Relaxed structures: Pnma Ni2Ge(001) on Fm-3m Au(111)

3 cells of Ni2Ge(001) on 8 of Au(111), with [100] along [1-21]; the film is strained by +2.4% and −0.4% in the plane and −0.9% along its normal. The learned potential PET-MAD placed the film on the substrate, for up to three pairs of terminations. DFT then relaxed up to 6 Å on each side of the interface, with the rest of the substrate held and the rest of the film rigid, and the same atoms of each slab alone.

The interface (40 Au, 24 Ge and 48 Ni atoms), relaxed in r2SCAN+rVV10:
112
Lattice="0 5.0357 0 -11.6294 0 0 0 0 38.4" pbc="T T F"
Au -11.628 1.676 6.908
Au -8.721 1.676 6.908
Au -5.813 1.676 6.908
Au -2.906 1.676 6.908
Au -10.174 4.194 6.908
Au -7.267 4.194 6.908
Au -4.359 4.194 6.908
Au -1.452 4.194 6.908
Au -10.176 2.514 9.336
Au -7.268 2.514 9.336
Au -4.361 2.514 9.336
Au -1.454 2.514 9.336
Au -8.722 5.032 9.336
Au -5.814 5.032 9.336
Au -2.907 5.032 9.336
Au 0 5.032 9.336
Au -10.176 0.839 11.707
Au -7.268 0.839 11.707
Au -4.361 0.839 11.707
Au -1.454 0.839 11.707
Au -8.722 3.357 11.707
Au -5.815 3.357 11.707
Au -2.907 3.357 11.707
Au 0 3.357 11.707
Au -8.73 1.639 14.031
Au -5.809 1.641 14.017
Au -2.889 1.705 14.043
Au -0.008 1.716 14.046
Au -1.455 4.184 14.036
Au -10.118 4.186 14.097
Au -4.414 4.194 14.105
Au -7.262 4.228 14.228
Au -2.845 0.069 16.332
Au -0.041 0.077 16.308
Au -7.257 2.311 16.295
Au -10.128 2.443 16.409
Au -4.402 2.425 16.365
Au -1.456 2.61 16.601
Au -8.833 4.929 16.775
Au -5.678 4.915 16.853
Ni -11.233 3.713 18.364
Ni -7.317 3.674 18.444
Ni -3.429 3.706 18.362
Ni -11.211 1.141 18.627
Ni -7.314 1.118 18.642
Ni -3.462 1.133 18.625
Ge -9.266 2.381 19.179
Ge -5.384 2.38 19.204
Ge -1.519 2.384 19.236
Ni -9.282 4.784 19.515
Ni -5.367 4.769 19.552
Ni -1.515 4.79 19.568
Ni -7.333 2.727 20.616
Ni -11.186 2.79 20.584
Ni -3.462 2.793 20.589
Ge -11.2 0.124 20.815
Ge -7.332 0.082 20.82
Ge -3.446 0.132 20.827
Ni -9.272 1.378 21.585
Ni -5.386 1.377 21.591
Ni -1.507 1.402 21.587
Ni -9.261 3.916 22.08
Ni -5.393 3.914 22.085
Ni -1.511 3.926 22.098
Ge -11.202 2.646 22.864
Ge -7.327 2.642 22.879
Ge -3.45 2.646 22.866
Ni -11.202 0.282 23.18
Ni -7.328 0.278 23.181
Ni -3.449 0.285 23.186
Ni -9.265 2.068 24.04
Ni -5.388 2.068 24.04
Ni -1.512 2.068 24.04
Ge -9.265 4.766 24.417
Ge -5.388 4.766 24.417
Ge -1.512 4.766 24.417
Ni -11.203 3.498 25.103
Ni -7.326 3.498 25.103
Ni -3.45 3.498 25.103
Ni -11.203 0.98 25.692
Ni -7.326 0.98 25.692
Ni -3.45 0.98 25.692
Ge -9.265 2.248 26.38
Ge -5.388 2.248 26.38
Ge -1.512 2.248 26.38
Ni -9.265 4.576 26.732
Ni -5.389 4.576 26.732
Ni -1.512 4.576 26.732
Ni -11.204 2.814 27.626
Ni -7.327 2.814 27.626
Ni -3.451 2.814 27.626
Ge -11.203 0.127 27.977
Ge -7.326 0.127 27.977
Ge -3.45 0.127 27.977
Ni -9.264 1.385 28.641
Ni -5.387 1.385 28.641
Ni -1.511 1.385 28.641
Ni -9.265 3.919 29.153
Ni -5.389 3.919 29.153
Ni -1.512 3.919 29.153
Ge -11.205 2.789 30.021
Ge -7.328 2.789 30.021
Ge -3.452 2.789 30.021
Ni -11.205 0.398 30.328
Ni -7.328 0.398 30.328
Ni -3.452 0.398 30.328
Ni -9.267 2.059 31.029
Ni -5.391 2.059 31.029
Ni -1.514 2.059 31.029
Ge -9.267 4.657 31.474
Ge -5.39 4.657 31.474
Ge -1.514 4.657 31.474

The strained slab of Pnma Ni2Ge(001) alone (24 Ge and 48 Ni atoms), relaxed in r2SCAN+rVV10:
72
Lattice="0 5.0357 0 -11.6294 0 0 0 0 26.88" pbc="T T F"
Ni -11.202 3.635 6.912
Ni -7.324 3.635 6.911
Ni -3.447 3.635 6.911
Ni -11.201 1.001 7.258
Ni -7.324 1.001 7.257
Ni -3.448 1.002 7.258
Ge -9.262 2.309 7.45
Ge -5.386 2.309 7.453
Ge -1.509 2.309 7.458
Ni -9.263 4.621 8.095
Ni -5.386 4.622 8.095
Ni -1.51 4.625 8.094
Ni -11.196 2.786 9.084
Ni -7.326 2.785 9.083
Ni -3.449 2.787 9.084
Ge -11.2 0.107 9.374
Ge -7.324 0.106 9.374
Ge -3.448 0.108 9.375
Ni -9.262 1.403 10.062
Ni -5.387 1.404 10.06
Ni -1.509 1.405 10.059
Ni -9.262 3.924 10.622
Ni -5.387 3.925 10.621
Ni -1.51 3.926 10.621
Ge -11.201 2.615 11.357
Ge -7.324 2.614 11.356
Ge -3.448 2.615 11.356
Ni -11.201 0.271 11.717
Ni -7.324 0.271 11.717
Ni -3.448 0.272 11.718
Ni -9.262 2.027 12.551
Ni -5.386 2.027 12.551
Ni -1.51 2.027 12.551
Ge -9.262 4.725 12.928
Ge -5.386 4.725 12.928
Ge -1.51 4.725 12.928
Ni -11.201 3.457 13.614
Ni -7.324 3.457 13.614
Ni -3.448 3.457 13.614
Ni -11.201 0.939 14.203
Ni -7.324 0.939 14.203
Ni -3.448 0.939 14.203
Ge -9.262 2.207 14.89
Ge -5.386 2.207 14.89
Ge -1.509 2.207 14.89
Ni -9.263 4.535 15.242
Ni -5.386 4.535 15.242
Ni -1.51 4.535 15.242
Ni -11.202 2.773 16.137
Ni -7.325 2.773 16.137
Ni -3.449 2.773 16.137
Ge -11.201 0.086 16.487
Ge -7.324 0.086 16.487
Ge -3.448 0.086 16.487
Ni -9.261 1.344 17.152
Ni -5.385 1.344 17.152
Ni -1.508 1.344 17.152
Ni -9.263 3.878 17.664
Ni -5.386 3.878 17.664
Ni -1.51 3.878 17.664
Ge -11.203 2.748 18.532
Ge -7.326 2.748 18.532
Ge -3.45 2.748 18.532
Ni -11.203 0.357 18.839
Ni -7.326 0.357 18.839
Ni -3.45 0.357 18.839
Ni -9.265 2.018 19.54
Ni -5.389 2.018 19.54
Ni -1.512 2.018 19.54
Ge -9.265 4.616 19.985
Ge -5.388 4.616 19.985
Ge -1.512 4.616 19.985

The interface (40 Au, 24 Ge and 48 Ni atoms), relaxed in r2SCAN+rVV10:
112
Lattice="0 5.0357 0 -11.6294 0 0 0 0 38.4" pbc="T T F"
Au -11.628 1.676 6.922
Au -8.721 1.676 6.922
Au -5.813 1.676 6.922
Au -2.906 1.676 6.922
Au -10.174 4.194 6.922
Au -7.267 4.194 6.922
Au -4.359 4.194 6.922
Au -1.452 4.194 6.922
Au -10.176 2.514 9.35
Au -7.268 2.514 9.35
Au -4.361 2.514 9.35
Au -1.454 2.514 9.35
Au -8.722 5.032 9.35
Au -5.814 5.032 9.35
Au -2.907 5.032 9.35
Au 0 5.032 9.35
Au -10.176 0.839 11.721
Au -7.268 0.839 11.721
Au -4.361 0.839 11.721
Au -1.454 0.839 11.721
Au -8.722 3.357 11.721
Au -5.815 3.357 11.721
Au -2.907 3.357 11.721
Au 0 3.357 11.721
Au -7.262 4.111 14.04
Au -8.687 1.645 14.12
Au -5.841 1.646 14.124
Au -11.621 1.677 14.079
Au -2.903 1.679 14.077
Au -10.212 4.206 14.075
Au -4.317 4.211 14.072
Au -1.45 4.284 14.104
Au -1.444 2.662 16.311
Au -10.198 2.523 16.381
Au -4.315 2.536 16.372
Au -8.644 4.856 16.371
Au -5.874 4.857 16.379
Au -11.511 0.109 16.739
Au -2.999 0.123 16.748
Au -7.248 2.215 16.972
Ni -9.281 1.232 18.434
Ni -5.194 1.233 18.431
Ni -1.426 1.279 18.487
Ge -9.21 3.621 18.635
Ge -5.262 3.622 18.638
Ge -1.423 3.658 18.651
Ni -11.127 4.865 19.442
Ni -7.236 4.876 19.384
Ni -3.347 4.865 19.445
Ni -7.234 2.384 19.814
Ni -11.121 2.375 19.89
Ni -3.352 2.375 19.892
Ge -9.16 1.089 20.687
Ge -5.309 1.089 20.687
Ge -1.42 1.077 20.732
Ni -9.172 3.745 20.997
Ni -5.297 3.746 20.999
Ni -1.42 3.737 21.017
Ni -11.096 0.468 21.877
Ni -7.235 0.456 21.86
Ni -3.373 0.468 21.878
Ge -7.235 3.148 22.2
Ge -11.105 3.164 22.226
Ge -3.363 3.164 22.226
Ni -9.166 1.917 22.933
Ni -5.302 1.918 22.933
Ni -1.419 1.927 22.952
Ni -9.17 4.428 23.507
Ni -5.299 4.428 23.508
Ni -1.42 4.432 23.515
Ge -11.111 0.668 24.203
Ge -7.235 0.668 24.203
Ge -3.358 0.668 24.203
Ni -11.111 3.006 24.579
Ni -7.234 3.006 24.579
Ni -3.358 3.006 24.579
Ni -9.173 1.241 25.415
Ni -5.296 1.241 25.415
Ni -1.42 1.241 25.415
Ge -9.173 3.579 25.791
Ge -5.296 3.579 25.791
Ge -1.42 3.579 25.791
Ni -11.111 4.847 26.478
Ni -7.234 4.847 26.478
Ni -3.358 4.847 26.478
Ni -11.108 2.314 27.007
Ni -7.231 2.314 27.007
Ni -3.355 2.314 27.007
Ge -9.168 1.08 27.79
Ge -5.292 1.08 27.79
Ge -1.416 1.08 27.79
Ni -9.169 3.766 28.102
Ni -5.293 3.766 28.102
Ni -1.417 3.766 28.102
Ni -11.108 0.501 28.981
Ni -7.231 0.501 28.981
Ni -3.355 0.501 28.981
Ge -11.109 3.144 29.259
Ge -7.232 3.144 29.259
Ge -3.356 3.144 29.259
Ni -9.168 1.89 30.191
Ni -5.292 1.89 30.191
Ni -1.415 1.89 30.191
Ni -9.166 4.441 30.514
Ni -5.29 4.441 30.514
Ni -1.413 4.441 30.514
Ge -11.103 0.613 31.374
Ge -7.227 0.613 31.374
Ge -3.35 0.613 31.374
Ni -11.101 3.062 31.474
Ni -7.224 3.062 31.474
Ni -3.348 3.062 31.474

The strained slab of Pnma Ni2Ge(001) alone (24 Ge and 48 Ni atoms), relaxed in r2SCAN+rVV10:
72
Lattice="0 5.0357 0 -11.6294 0 0 0 0 26.88" pbc="T T F"
Ni -9.167 1.27 6.955
Ni -5.291 1.27 6.955
Ni -1.414 1.271 6.955
Ge -9.168 3.704 7.05
Ge -5.291 3.704 7.05
Ge -1.415 3.705 7.05
Ni -11.106 4.93 7.903
Ni -7.229 4.93 7.903
Ni -3.353 4.93 7.903
Ni -11.106 2.445 8.228
Ni -7.229 2.445 8.228
Ni -3.353 2.445 8.228
Ge -9.168 1.136 9.162
Ge -5.292 1.136 9.162
Ge -1.415 1.136 9.163
Ni -9.168 3.784 9.463
Ni -5.292 3.784 9.463
Ni -1.415 3.783 9.463
Ni -11.106 0.493 10.325
Ni -7.23 0.493 10.325
Ni -3.353 0.493 10.325
Ge -11.106 3.182 10.651
Ge -7.23 3.182 10.651
Ge -3.353 3.182 10.651
Ni -9.168 1.95 11.389
Ni -5.292 1.95 11.39
Ni -1.415 1.95 11.389
Ni -9.169 4.455 11.966
Ni -5.292 4.455 11.966
Ni -1.416 4.455 11.966
Ge -11.107 0.689 12.649
Ge -7.23 0.689 12.649
Ge -3.354 0.689 12.649
Ni -11.107 3.027 13.025
Ni -7.23 3.027 13.025
Ni -3.354 3.027 13.025
Ni -9.168 1.262 13.861
Ni -5.292 1.262 13.861
Ni -1.416 1.262 13.861
Ge -9.169 3.6 14.238
Ge -5.292 3.6 14.238
Ge -1.416 3.6 14.238
Ni -11.107 4.868 14.925
Ni -7.23 4.868 14.925
Ni -3.354 4.868 14.925
Ni -11.103 2.335 15.453
Ni -7.227 2.335 15.453
Ni -3.35 2.335 15.453
Ge -9.164 1.101 16.236
Ge -5.288 1.101 16.236
Ge -1.411 1.101 16.236
Ni -9.165 3.787 16.549
Ni -5.289 3.787 16.549
Ni -1.412 3.787 16.549
Ni -11.104 0.522 17.427
Ni -7.227 0.522 17.427
Ni -3.35 0.522 17.427
Ge -11.104 3.165 17.706
Ge -7.228 3.165 17.706
Ge -3.351 3.165 17.706
Ni -9.164 1.911 18.638
Ni -5.288 1.911 18.638
Ni -1.411 1.911 18.638
Ni -9.162 4.462 18.96
Ni -5.286 4.462 18.96
Ni -1.409 4.462 18.96
Ge -11.099 0.633 19.82
Ge -7.223 0.633 19.82
Ge -3.346 0.633 19.82
Ni -11.097 3.083 19.92
Ni -7.22 3.083 19.92
Ni -3.344 3.083 19.92

The interface (40 Au, 24 Ge and 48 Ni atoms), relaxed in r2SCAN+rVV10:
112
Lattice="0 5.0357 0 -11.6294 0 0 0 0 38.4" pbc="T T F"
Au -11.628 1.676 6.909
Au -8.721 1.676 6.909
Au -5.813 1.676 6.909
Au -2.906 1.676 6.909
Au -10.174 4.194 6.909
Au -7.267 4.194 6.909
Au -4.359 4.194 6.909
Au -1.452 4.194 6.909
Au -10.176 2.514 9.336
Au -7.268 2.514 9.336
Au -4.361 2.514 9.336
Au -1.454 2.514 9.336
Au -8.722 5.032 9.336
Au -5.814 5.032 9.336
Au -2.907 5.032 9.336
Au 0 5.032 9.336
Au -10.176 0.839 11.707
Au -7.268 0.839 11.707
Au -4.361 0.839 11.707
Au -1.454 0.839 11.707
Au -8.722 3.357 11.707
Au -5.815 3.357 11.707
Au -2.907 3.357 11.707
Au 0 3.357 11.707
Au -5.783 1.723 14.04
Au -2.932 1.72 14.043
Au -4.355 4.177 14.048
Au -8.704 1.669 14.071
Au -0.005 1.668 14.069
Au -7.321 4.215 14.084
Au -1.393 4.218 14.083
Au -10.173 4.251 14.197
Au -5.742 0.098 16.299
Au -2.964 0.089 16.307
Au -10.168 2.432 16.35
Au -7.252 2.522 16.4
Au -1.448 2.521 16.385
Au -8.593 0.049 16.779
Au -0.112 0.055 16.814
Au -4.341 2.498 17.072
Ge -10.145 3.77 18.449
Ge -6.331 3.803 18.418
Ge -2.319 3.8 18.419
Ni -6.263 1.222 18.701
Ni -2.386 1.219 18.7
Ni -10.143 1.201 18.753
Ni -4.325 4.445 19.491
Ni -8.213 4.534 19.562
Ni -0.441 4.532 19.573
Ge -4.324 1.742 19.946
Ge -8.201 1.816 19.939
Ge -0.452 1.816 19.944
Ni -6.258 3.039 20.63
Ni -2.394 3.037 20.632
Ni -10.139 3.035 20.661
Ni -10.14 0.523 21.23
Ni -6.26 0.525 21.204
Ni -2.392 0.524 21.205
Ge -8.198 4.288 21.906
Ge -4.326 4.285 21.872
Ge -0.453 4.287 21.911
Ni -8.196 1.944 22.286
Ni -4.326 1.947 22.283
Ni -0.455 1.944 22.288
Ni -10.139 3.714 23.129
Ni -6.254 3.713 23.12
Ni -2.398 3.712 23.121
Ge -10.14 1.376 23.494
Ge -6.261 1.371 23.492
Ge -2.39 1.37 23.492
Ni -8.202 0.105 24.186
Ni -4.325 0.105 24.186
Ni -0.449 0.105 24.186
Ni -8.202 2.622 24.775
Ni -4.326 2.622 24.775
Ni -0.449 2.622 24.775
Ge -10.14 3.89 25.462
Ge -6.264 3.89 25.462
Ge -2.388 3.89 25.462
Ni -10.14 1.192 25.838
Ni -6.264 1.192 25.838
Ni -2.387 1.192 25.838
Ni -8.202 4.463 26.674
Ni -4.326 4.463 26.674
Ni -0.449 4.463 26.674
Ge -8.202 1.773 27.03
Ge -4.325 1.773 27.03
Ge -0.449 1.773 27.03
Ni -10.142 3.07 27.777
Ni -6.265 3.07 27.777
Ni -2.389 3.07 27.777
Ni -10.14 0.564 28.329
Ni -6.264 0.564 28.329
Ni -2.387 0.564 28.329
Ge -8.201 4.3 29.007
Ge -4.325 4.3 29.007
Ge -0.448 4.3 29.007
Ni -8.203 1.974 29.307
Ni -4.327 1.974 29.307
Ni -0.45 1.974 29.307
Ni -10.138 3.788 30.3
Ni -6.262 3.788 30.3
Ni -2.385 3.788 30.3
Ge -10.138 1.461 30.92
Ge -6.261 1.461 30.92
Ge -2.385 1.461 30.92
Ni -8.2 0.177 31.111
Ni -4.323 0.177 31.111
Ni -0.447 0.177 31.111
Ni -8.199 2.797 31.496
Ni -4.323 2.797 31.496
Ni -0.446 2.797 31.496

The strained slab of Pnma Ni2Ge(001) alone (24 Ge and 48 Ni atoms), relaxed in r2SCAN+rVV10:
72
Lattice="0 5.0357 0 -11.6294 0 0 0 0 26.88" pbc="T T F"
Ge -10.142 3.805 6.864
Ge -6.266 3.805 6.864
Ge -2.389 3.805 6.864
Ni -10.142 1.149 7.344
Ni -6.266 1.149 7.344
Ni -2.389 1.149 7.344
Ni -8.204 4.558 8.059
Ni -4.328 4.558 8.058
Ni -0.451 4.558 8.059
Ge -8.204 1.896 8.341
Ge -4.327 1.896 8.341
Ge -0.451 1.896 8.341
Ni -10.142 3.064 9.152
Ni -6.266 3.063 9.152
Ni -2.389 3.063 9.152
Ni -10.141 0.52 9.741
Ni -6.265 0.52 9.741
Ni -2.388 0.52 9.741
Ge -8.203 4.289 10.395
Ge -4.327 4.289 10.395
Ge -0.45 4.289 10.395
Ni -8.203 1.933 10.732
Ni -4.326 1.933 10.732
Ni -0.45 1.933 10.732
Ni -10.141 3.712 11.63
Ni -6.265 3.712 11.63
Ni -2.388 3.712 11.63
Ge -10.141 1.385 11.987
Ge -6.264 1.385 11.987
Ge -2.388 1.385 11.987
Ni -8.203 0.107 12.677
Ni -4.326 0.107 12.677
Ni -0.449 0.107 12.677
Ni -8.203 2.625 13.266
Ni -4.326 2.625 13.266
Ni -0.45 2.625 13.266
Ge -10.141 3.893 13.953
Ge -6.264 3.893 13.953
Ge -2.388 3.893 13.953
Ni -10.141 1.195 14.329
Ni -6.264 1.195 14.329
Ni -2.388 1.195 14.329
Ni -8.203 4.466 15.165
Ni -4.326 4.466 15.165
Ni -0.45 4.466 15.165
Ge -8.203 1.775 15.521
Ge -4.326 1.775 15.521
Ge -0.45 1.775 15.521
Ni -10.142 3.073 16.268
Ni -6.266 3.073 16.268
Ni -2.389 3.073 16.268
Ni -10.141 0.566 16.82
Ni -6.264 0.566 16.82
Ni -2.388 0.566 16.82
Ge -8.202 4.302 17.498
Ge -4.325 4.302 17.498
Ge -0.449 4.302 17.498
Ni -8.204 1.977 17.798
Ni -4.327 1.977 17.798
Ni -0.451 1.977 17.798
Ni -10.139 3.791 18.791
Ni -6.262 3.791 18.791
Ni -2.386 3.791 18.791
Ge -10.138 1.463 19.411
Ge -6.262 1.463 19.411
Ge -2.385 1.463 19.411
Ni -8.2 0.18 19.603
Ni -4.324 0.18 19.603
Ni -0.447 0.18 19.603
Ni -8.2 2.8 19.987
Ni -4.323 2.8 19.987
Ni -0.447 2.8 19.987
